Relaxed structures from a DFT study of interstitial H in amorphous Ga-Zn oxide (Ga:Zn = 2:1)

They can include metastable forms and reference structures, such as a clean host or a free molecule. Learned potentials proposed many of the starting structures, and made any amorphous part.

A periodic cell (Ga48HO96Zn24, charge -1), relaxed in HSE06:
169
Lattice="12.8389 0 0 0 12.8389 0 0 0 12.8389" pbc="T T T"
O 1.415 4.029 0.054
Zn 9.259 7.831 0.056
Zn 4.426 8.172 0.235
O 11.231 10.748 0.187
Ga 12.434 3.964 0.28
O 11.819 2.188 0.375
O 0.684 12.521 0.384
O 5.224 12.273 0.511
O 5.855 9.535 0.574
O 4.837 6.337 0.698
O 6.923 4.614 0.804
Ga 10.068 1.416 0.869
Zn 2.744 2.839 0.919
Zn 3.384 11.304 0.88
O 9.237 12.518 0.898
Ga 7.237 2.855 1.32
O 7.699 7.607 1.27
O 3.163 9.235 1.26
Ga 12.786 0.97 1.43
Ga 11.898 6.671 1.4
O 10.733 8.073 1.404
O 9.02 2.706 1.679
O 11.646 4.857 1.728
Ga 1.408 8.824 1.683
Ga 11.306 9.81 1.753
Ga 7.34 5.969 2.022
Ga 6.958 9.119 2.005
O 1.287 1.992 2.098
O 3.913 3.823 2.17
O 0.681 7.142 2.164
Ga 4.378 5.625 2.317
O 7.413 10.898 2.314
O 11.203 0.779 2.399
O 0.203 10.102 2.368
Zn 5.786 11.987 2.471
Zn 10.102 4.055 2.643
Ga 8.985 11.796 2.596
O 8.953 5.627 2.829
O 3.868 11.491 2.812
O 6.388 2.376 2.901
O 10.228 10.547 3.024
Zn 3.944 9.474 3.091
O 5.979 5.817 3.242
O 3.198 6.617 3.219
Ga 1.508 6.063 3.435
O 5.735 8.939 3.428
Ga 4.719 2.896 3.566
O 8.758 0.385 3.777
Ga 1.708 2.483 3.775
O 2.179 9.195 3.784
O 3.371 1.633 3.923
O 1.28 4.32 3.959
Ga 10.467 1.256 4.051
O 8.396 8.43 4.056
Ga 0.933 10.552 4.072
O 5.716 0.073 4.154
Ga 9.242 6.795 4.21
Ga 7.129 1.227 4.268
O 10.243 3.036 4.272
Ga 3.557 12.631 4.284
O 10.931 7.505 4.378
O 1.625 12.234 4.384
Zn 10.365 9.492 4.688
Ga 6.853 8.898 4.9
O 4.684 3.878 5.066
Zn 5.427 5.762 5.122
O 0.929 6.69 5.079
O 12.358 10.182 5.178
O 0.73 2.289 5.305
Zn 2.462 7.945 5.287
O 11.355 0.399 5.356
O 7.422 2.388 5.615
Zn 8.938 3.646 5.566
Ga 12.04 6.79 5.613
Zn 0.413 0.394 5.662
Ga 0.595 4.087 5.743
O 8.948 5.682 5.664
O 6.831 10.399 5.948
O 3.868 6.784 6.043
O 6.488 7.463 6.02
O 3.924 12.141 6.092
O 11.837 5.016 6.169
H 6.563 5.071 6.309
O 9.837 10.352 6.298
Zn 5.951 3.438 6.486
Zn 10.682 11.96 6.502
O 1.778 9.18 6.566
Ga 0.023 9.507 6.801
Ga 5.41 11.201 6.797
Ga 7.867 6.506 6.921
O 1.773 4.403 7.102
O 11.897 7.909 7.093
Zn 5.047 7.952 7.229
Ga 3.18 5.618 7.258
Zn 8.276 9.98 7.279
O 1.18 0.07 7.386
O 9.57 3.405 7.441
O 8.825 8.034 7.367
Ga 2.996 0.03 7.542
O 4.591 9.74 7.52
Ga 10.897 4.595 7.801
O 4.319 4.403 7.994
Zn 2.722 9.742 8.039
O 3.734 1.566 8.075
O 5.96 12.359 8.118
Ga 10.43 7.82 8.205
O 12.809 10.5 8.292
O 6.535 2.979 8.372
O 10.965 12.288 8.362
Zn 2.87 3.171 8.474
O 7.556 5.626 8.482
O 2.271 6.548 8.578
Ga 8.331 2.904 8.708
O 12.408 4.108 8.675
Zn 5.523 1.37 8.752
O 10.271 6.064 8.835
O 4.937 7.004 8.915
Zn 5.844 4.839 9.031
O 2.767 11.595 8.982
Ga 0.869 5.404 9.06
O 7.799 10.495 9.103
Ga 0.858 12.116 9.089
O 8.406 1.165 9.404
O 10.409 9.158 9.506
Ga 11.361 10.787 9.501
Ga 10.09 0.457 9.593
Zn 0.128 2.476 9.661
O 11.102 1.954 9.836
Ga 6.561 11.754 9.765
O 2.617 9.096 9.882
O 1.119 0.895 10.049
O 1.799 3.968 9.954
Ga 8.577 5.875 10.044
O 12.71 6.692 9.972
Ga 3.34 7.396 9.973
O 7.823 7.768 10.135
O 8.866 3.962 10.182
Ga 6.091 7.368 10.335
Ga 8.68 9.386 10.256
Ga 3.446 10.614 10.514
O 5.737 0.666 10.575
O 0 11.245 10.598
O 5.276 10.736 10.714
O 10.134 11.776 10.667
O 6.452 5.579 10.873
Ga 10.211 3.012 11.034
Ga 11.383 6.031 11.059
O 4.697 8.042 11.217
Zn 7.662 1.08 11.369
O 2.442 6.501 11.352
O 11.493 4.215 11.512
Ga 2.504 4.676 11.543
O 9.656 6.467 11.502
Zn 0.842 7.634 11.55
O 7.56 11.846 11.554
Zn 1.887 0.415 11.737
O 4.171 4.026 11.863
O 2.668 11.399 11.947
O 9.402 1.704 11.992
O 8.859 9.583 12.077
Ga 5.016 1.018 12.277
Ga 9.513 11.327 12.32
Ga 5.555 5.045 12.403
Ga 0.165 10.92 12.391
Ga 6.147 10.974 12.376
O 12.43 6.448 12.528
O 3.297 1.4 12.622
O 0.737 9.167 12.745
O 6.516 1.964 12.762

A periodic cell (Ga48HO96Zn24, charge -1), relaxed in r2SCAN:
169
Lattice="12.8389 0 0 0 12.8389 0 0 0 12.8389" pbc="T T T"
O 1.437 3.979 0.07
Zn 9.306 7.837 0.052
Zn 4.476 8.196 0.231
O 11.206 10.73 0.226
O 11.833 2.17 0.45
Ga 12.457 3.943 0.353
O 0.697 12.513 0.443
O 5.233 12.236 0.547
O 4.75 6.298 0.564
O 5.911 9.487 0.665
O 6.925 4.58 0.754
Ga 10.074 1.424 0.909
Zn 2.75 2.779 0.948
Zn 3.359 11.343 0.9
O 9.244 12.524 0.93
O 7.73 7.575 1.212
Ga 7.244 2.836 1.348
O 3.192 9.232 1.257
Ga 12.792 0.942 1.512
Ga 11.951 6.654 1.506
O 10.764 8.051 1.458
O 9.024 2.704 1.74
Ga 1.436 8.826 1.702
O 11.7 4.83 1.83
Ga 11.309 9.808 1.806
Ga 7.413 5.931 1.956
O 1.334 1.946 2.148
Ga 7.035 9.04 2.131
O 3.937 3.786 2.164
Ga 4.414 5.582 2.183
O 0.774 7.116 2.226
O 0.228 10.13 2.35
O 7.42 10.868 2.366
O 11.201 0.76 2.478
Zn 5.79 11.942 2.495
Ga 8.976 11.796 2.631
Zn 10.142 4.01 2.723
O 9.026 5.616 2.781
O 3.845 11.517 2.825
O 6.395 2.4 2.95
O 6.008 5.809 3.124
Zn 3.968 9.498 3.087
O 10.2 10.514 3.094
O 3.357 6.484 3.338
Ga 1.612 6.042 3.507
O 5.692 8.88 3.479
Ga 4.755 2.989 3.629
O 8.72 0.383 3.813
Ga 1.702 2.432 3.841
O 2.202 9.192 3.757
O 8.243 8.374 3.936
O 1.331 4.293 4.012
Ga 1.019 10.613 4.042
Ga 10.459 1.196 4.147
O 3.423 1.727 4.095
O 5.693 0.057 4.168
Ga 9.199 6.8 4.176
Ga 7.101 1.224 4.315
Ga 3.609 12.673 4.322
O 10.198 2.983 4.353
O 1.649 12.314 4.384
O 10.864 7.539 4.46
Zn 5.062 6.037 4.837
Zn 10.545 9.577 4.774
Ga 6.79 8.791 4.973
O 4.856 4.08 5.092
O 0.962 6.711 5.098
O 12.415 10.216 5.063
O 0.567 2.231 5.269
O 11.256 0.202 5.424
Zn 2.341 8.092 5.391
Zn 8.842 3.624 5.577
O 8.741 5.66 5.585
Ga 12.072 6.815 5.62
Zn 0.31 0.31 5.71
O 7.284 2.409 5.684
Ga 0.515 4.027 5.741
O 6.338 7.256 5.976
O 6.778 10.309 5.982
O 11.793 5.024 6.102
O 3.717 6.873 6.08
O 3.925 12.111 6.118
O 1.687 9.434 6.52
Zn 5.715 3.291 6.608
O 10.41 9.989 6.698
Zn 10.29 12.054 6.729
Ga 12.705 9.664 6.789
H 8.658 12.075 6.832
Ga 7.874 6.595 6.919
Ga 5.366 11.132 6.857
O 1.756 4.313 7.061
O 12.024 7.891 7.113
Ga 3.095 5.598 7.224
O 8.628 8.233 7.177
Zn 8.371 10.354 7.214
Zn 4.99 7.936 7.257
O 1.19 0.115 7.396
O 9.554 3.445 7.415
Ga 3.006 0.021 7.563
O 4.503 9.7 7.593
Ga 10.831 4.724 7.75
O 4.322 4.389 7.888
Ga 10.345 8.188 7.868
O 3.778 1.604 7.989
Zn 2.577 9.763 8.09
O 5.894 12.321 8.168
O 6.51 2.981 8.416
Zn 2.816 3.15 8.448
O 7.474 5.589 8.36
O 0.039 10.487 8.39
O 10.114 6.294 8.507
O 11.157 12.386 8.451
O 2.223 6.537 8.564
Ga 8.334 2.939 8.7
O 12.314 4.226 8.698
Zn 5.519 1.341 8.794
O 4.9 6.953 8.921
O 2.757 11.629 9.029
Zn 5.78 4.841 9.056
Ga 0.8 5.467 9.109
O 7.782 10.511 9.119
Ga 0.801 12.184 9.1
O 8.453 1.22 9.442
O 10.39 9.199 9.465
Ga 10.151 0.506 9.644
Ga 11.387 10.8 9.555
Zn 0.128 2.559 9.696
Ga 8.686 5.982 9.838
Ga 6.543 11.729 9.813
O 11.133 2.02 9.908
O 1.756 3.97 9.929
O 2.576 9.086 9.919
Ga 3.328 7.392 9.976
O 7.81 7.75 10.016
O 1.131 0.958 10.061
O 8.934 4.075 10.104
O 12.682 6.734 10.057
Ga 8.679 9.37 10.226
Ga 6.085 7.349 10.33
Ga 3.435 10.612 10.537
O 5.756 0.652 10.601
O 12.833 11.312 10.673
O 10.121 11.803 10.69
O 6.405 5.554 10.827
O 5.271 10.722 10.783
Ga 10.187 3.086 11.058
Ga 11.418 6.07 11.198
O 4.703 8.069 11.202
O 2.436 6.462 11.333
Zn 7.681 1.071 11.392
O 9.679 6.537 11.419
Ga 2.502 4.635 11.539
O 11.486 4.244 11.609
Zn 0.875 7.65 11.583
O 7.566 11.841 11.621
Zn 1.855 0.405 11.747
O 4.167 3.94 11.805
O 9.381 1.781 12.037
O 2.645 11.394 11.972
O 8.858 9.558 12.054
Ga 5.022 0.976 12.312
Ga 5.548 4.978 12.343
Ga 9.486 11.318 12.333
Ga 0.162 10.916 12.447
Ga 6.174 10.918 12.444
O 12.503 6.436 12.635
O 3.295 1.336 12.665
O 6.518 1.932 12.797
O 0.741 9.155 12.77

A periodic cell (Ga48HO96Zn24, charge -1), relaxed in HSE06:
169
Lattice="12.8389 0 0 0 12.8389 0 0 0 12.8389" pbc="T T T"
O 1.418 3.976 0.065
Zn 9.299 7.839 0.051
Zn 4.487 8.195 0.235
O 11.205 10.719 0.225
Ga 12.444 3.944 0.357
O 0.673 12.514 0.428
O 11.824 2.176 0.455
O 4.74 6.296 0.58
O 5.236 12.229 0.551
O 5.918 9.489 0.67
O 6.905 4.578 0.763
Ga 10.07 1.423 0.907
Zn 2.759 2.786 0.928
Zn 3.37 11.338 0.899
O 9.257 12.516 0.925
O 7.728 7.577 1.223
Ga 7.238 2.836 1.345
O 3.189 9.234 1.26
Ga 12.79 0.948 1.502
Ga 11.956 6.658 1.501
O 10.772 8.051 1.452
O 9.017 2.703 1.729
Ga 1.435 8.83 1.7
O 11.692 4.84 1.823
Ga 11.311 9.805 1.803
Ga 7.4 5.933 1.956
O 1.335 1.94 2.141
Ga 7.033 9.041 2.141
O 3.934 3.783 2.174
Ga 4.407 5.577 2.193
O 0.776 7.119 2.218
O 0.226 10.12 2.36
O 7.427 10.866 2.363
O 11.204 0.764 2.468
Zn 5.796 11.936 2.507
Ga 8.983 11.791 2.624
Zn 10.129 4.015 2.712
O 9.006 5.615 2.786
O 3.851 11.522 2.834
O 6.396 2.395 2.946
O 5.999 5.819 3.122
Zn 3.964 9.508 3.086
O 10.205 10.512 3.09
O 3.346 6.47 3.344
Ga 1.603 6.041 3.5
O 5.693 8.899 3.486
Ga 4.758 2.978 3.625
O 8.727 0.38 3.801
Ga 1.705 2.442 3.825
O 2.203 9.194 3.765
O 8.229 8.366 3.935
O 1.319 4.296 4
Ga 1.015 10.606 4.045
Ga 10.463 1.195 4.135
O 3.419 1.726 4.088
O 5.696 0.071 4.167
Ga 9.186 6.798 4.177
Ga 7.112 1.222 4.308
O 10.2 2.979 4.338
Ga 3.606 12.675 4.324
O 1.654 12.298 4.391
O 10.849 7.531 4.468
Zn 5.064 6.027 4.844
Zn 10.556 9.577 4.776
Ga 6.79 8.796 4.978
O 4.874 4.066 5.084
O 0.946 6.711 5.082
O 12.427 10.206 5.084
O 0.585 2.24 5.26
O 11.264 0.215 5.415
Zn 2.339 8.074 5.384
Zn 8.863 3.618 5.579
O 8.729 5.66 5.583
Ga 12.063 6.814 5.616
Zn 0.321 0.327 5.709
O 7.301 2.406 5.67
Ga 0.527 4.031 5.735
O 6.339 7.261 5.974
O 6.779 10.32 5.973
O 11.808 5.026 6.107
O 3.719 6.863 6.086
O 3.934 12.128 6.123
O 1.702 9.396 6.543
Zn 5.737 3.281 6.595
O 10.361 10.003 6.685
Zn 10.298 12.073 6.726
Ga 12.739 9.647 6.797
H 8.651 12.118 6.843
Ga 7.874 6.594 6.916
Ga 5.375 11.144 6.851
O 1.776 4.309 7.043
O 12.003 7.907 7.095
Ga 3.102 5.597 7.236
O 8.612 8.228 7.185
Zn 8.361 10.378 7.215
Zn 4.993 7.928 7.258
O 1.199 0.115 7.397
O 9.563 3.457 7.423
Ga 3.009 0.026 7.57
O 4.521 9.702 7.563
Ga 10.845 4.729 7.752
Ga 10.331 8.218 7.847
O 4.332 4.39 7.886
O 3.781 1.595 8.021
Zn 2.62 9.771 8.085
O 5.899 12.313 8.177
O 6.524 2.975 8.406
Zn 2.827 3.158 8.434
O 7.475 5.603 8.367
O 0.019 10.507 8.373
O 10.121 6.3 8.489
O 11.145 12.399 8.459
O 2.226 6.523 8.573
Ga 8.345 2.947 8.703
O 12.328 4.231 8.692
Zn 5.532 1.334 8.803
O 4.894 6.957 8.923
O 2.756 11.625 9.026
Zn 5.793 4.825 9.052
Ga 0.806 5.466 9.127
O 7.772 10.502 9.128
Ga 0.802 12.178 9.095
O 10.378 9.215 9.448
O 8.463 1.239 9.453
Ga 11.375 10.812 9.546
Ga 10.153 0.519 9.655
Zn 0.125 2.553 9.697
Ga 8.712 5.996 9.817
Ga 6.535 11.715 9.82
O 11.127 2.034 9.918
O 1.759 3.967 9.931
O 2.597 9.086 9.913
Ga 3.334 7.391 9.982
O 7.803 7.735 10.037
O 1.117 0.944 10.061
O 8.935 4.088 10.101
O 12.681 6.727 10.064
Ga 8.672 9.358 10.22
Ga 6.081 7.321 10.332
Ga 3.429 10.616 10.541
O 5.761 0.641 10.609
O 12.831 11.29 10.66
O 10.129 11.819 10.698
O 6.356 5.53 10.833
O 5.261 10.723 10.793
Ga 10.177 3.094 11.062
Ga 11.42 6.071 11.205
O 4.71 8.055 11.206
O 2.432 6.459 11.326
Zn 7.682 1.062 11.4
O 9.688 6.547 11.407
Ga 2.485 4.636 11.544
O 11.469 4.25 11.622
Zn 0.873 7.65 11.587
O 7.563 11.829 11.622
Zn 1.855 0.399 11.746
O 4.131 3.933 11.866
O 9.38 1.788 12.04
O 8.868 9.558 12.041
O 2.644 11.391 11.974
Ga 5.026 0.965 12.316
Ga 9.491 11.312 12.328
Ga 5.522 4.974 12.359
Ga 0.15 10.915 12.437
Ga 6.174 10.916 12.448
O 12.503 6.439 12.634
O 3.302 1.324 12.661
O 6.515 1.922 12.804
O 0.742 9.162 12.774
